Relaxed crystal structures

RbTaSBr4 (C2), relaxed in HSE06+D3:
{"group": "C2", "cell": {"a": 11.911, "b": 5.038, "c": 7.306, "beta": 109.83}, "sites": [["Rb", "2a", 0, 0, 0], ["Ta", "2b", 0, 0.4197, 0.5], ["S", "2b", 0, 0.9917, 0.5], ["Br", "4c", 0.1499, 0.5054, 0.3341], ["Br", "4c", 0.1615, 0.5074, 0.8235]]}

CsNbSBr4 (C2), relaxed in HSE06+D3:
{"group": "C2", "cell": {"a": 11.787, "b": 5.347, "c": 7.411, "beta": 110.19}, "sites": [["Cs", "2a", 0, 0, 0], ["Nb", "2b", 0, 0.4103, 0.5], ["S", "2b", 0, 0.0123, 0.5], ["Br", "4c", 0.1525, 0.5075, 0.3435], ["Br", "4c", 0.1613, 0.5095, 0.8208]]}

KTaSBr4 (C2), relaxed in HSE06+D3:
{"group": "C2", "cell": {"a": 12.004, "b": 4.942, "c": 7.208, "beta": 109.57}, "sites": [["K", "2a", 0, 0, 0], ["Ta", "2b", 0, 0.5772, 0.5], ["S", "2b", 0, 0.0143, 0.5], ["Br", "4c", 0.1472, 0.4949, 0.3263], ["Br", "4c", 0.1613, 0.4925, 0.8252]]}

CsTaSBr4 (C2), relaxed in HSE06+D3:
{"group": "C2", "cell": {"a": 11.845, "b": 5.294, "c": 7.413, "beta": 110.31}, "sites": [["Cs", "2a", 0, 0, 0], ["Ta", "2b", 0, 0.4141, 0.5], ["S", "2b", 0, 0.0084, 0.5], ["Br", "4c", 0.1518, 0.5075, 0.3436], ["Br", "4c", 0.1611, 0.5088, 0.8207]]}

RbNbSBr4 (C2), relaxed in HSE06+D3:
{"group": "C2", "cell": {"a": 11.783, "b": 5.169, "c": 7.282, "beta": 110.24}, "sites": [["Rb", "2a", 0, 0, 0], ["Nb", "2b", 0, 0.5875, 0.5], ["S", "2b", 0, 0.9997, 0.5], ["Br", "4c", 0.1501, 0.4933, 0.3336], ["Br", "4c", 0.1639, 0.4902, 0.8244]]}

KNbSBr4 (C2), relaxed in HSE06+D3:
{"group": "C2", "cell": {"a": 11.874, "b": 5.056, "c": 7.205, "beta": 110.59}, "sites": [["K", "2a", 0, 0, 0], ["Nb", "2b", 0, 0.5848, 0.5], ["S", "2b", 0, 0.0068, 0.5], ["Br", "4c", 0.1459, 0.4935, 0.3244], ["Br", "4c", 0.1662, 0.4887, 0.8254]]}
